Hexagonal BaHOI from first principles

This crystal was built from BaHSI (P63mc; itself a constructed crystal) by replacing S by O.

r2SCAN: meta-GGA DFT (VASP), gave the structure
HSE06: hybrid DFT (VASP), relaxed for itself
PBEsol: plane-wave DFT (VASP), relaxed for itself
SevenNet-0: machine-learned potential, relaxed for itself

Computing times, on virtual CPUs of a shared Intel Xeon server
Method | k-points | One run
r2SCAN (VASP) | 5×5×2 | 3.1 min on 1 CPU
PBEsol (VASP) | 5×5×2 | 82 s on 1 CPU
MS-B86bl (VASP) | 5×5×2 | 3.9 min on 1 CPU
LAK (VASP) | 5×5×2 | 5.1 min on 2 CPUs
DD-PBE0 (VASP) | 3×3×1 | 2 min on 1 CPU
HSE06 (VASP) | 4×4×2 | 2.7 min on 16 CPUs
SevenNet-0 | n/a | under 1 s on 1 CPU
One run is the wall time to compute the 8-atom cell from scratch, at fixed geometry with those k-points, plus any analysis of its bands, orbitals and charges, which differs between methods. One run of DD-PBE0 (VASP) leaves out the run for its permittivity. Semilocal runs correct the energies, forces and stresses of HSE06 (VASP) for a coarse k-mesh, and a single run's time leaves them out.

The cell's proportions changed by 24% as it relaxed. Spin-orbit coupling is left out of the properties listed below, though the crystal holds I. The formation energy's elemental references include the I2 molecule. The HSE06 k-mesh is coarse, which can put its gap about 0.05 eV off.

Property | r2SCAN | HSE06 | PBEsol | SevenNet-0
Band gap (eV) | 4.43 | 4.93 | 3.84 | n/a
Formation energy (eV/atom) | −2.105 | −2.016 | −1.980 | −1.967
Volume per atom (Å³) | 26.48 | 26.58 | 25.28 | 27.38
Mean static permittivity | n/a | n/a | 7.7 | n/a
Bulk modulus (GPa) | 27 | n/a | 29 | 23
Harmonic-mean electron mass (m_e) | 0.369 | 0.346 | 0.330 | n/a
Harmonic-mean hole mass (m_e) | 1.18 | 1.15 | 1.06 | n/a
Long-wavelength refractive index | n/a | n/a | 1.88 | n/a
Shear modulus (GPa) | 9 | n/a | 8 | 9

In r2SCAN the gap is direct; the valence edge is mainly I p; the conduction edge is mainly I s, Ba s and O s.

At 0 K, PBEsol finds no imaginary vibration at the zone centre.

Hexagonal, P63mc (No. 186), with a = 4.527 Å, c = 11.933 Å
H 2a (0, 0, 0.1523)
O 2a (0, 0, 0.0708)
I 2b (1/3, 2/3, 0.3157)
Ba 2b (1/3, 2/3, 0.0187)

Ba has 4 I at 3.54 to 3.56 and 3 O at 2.69 Å; H has 3 I at 3.26 and 1 O at 0.97 Å.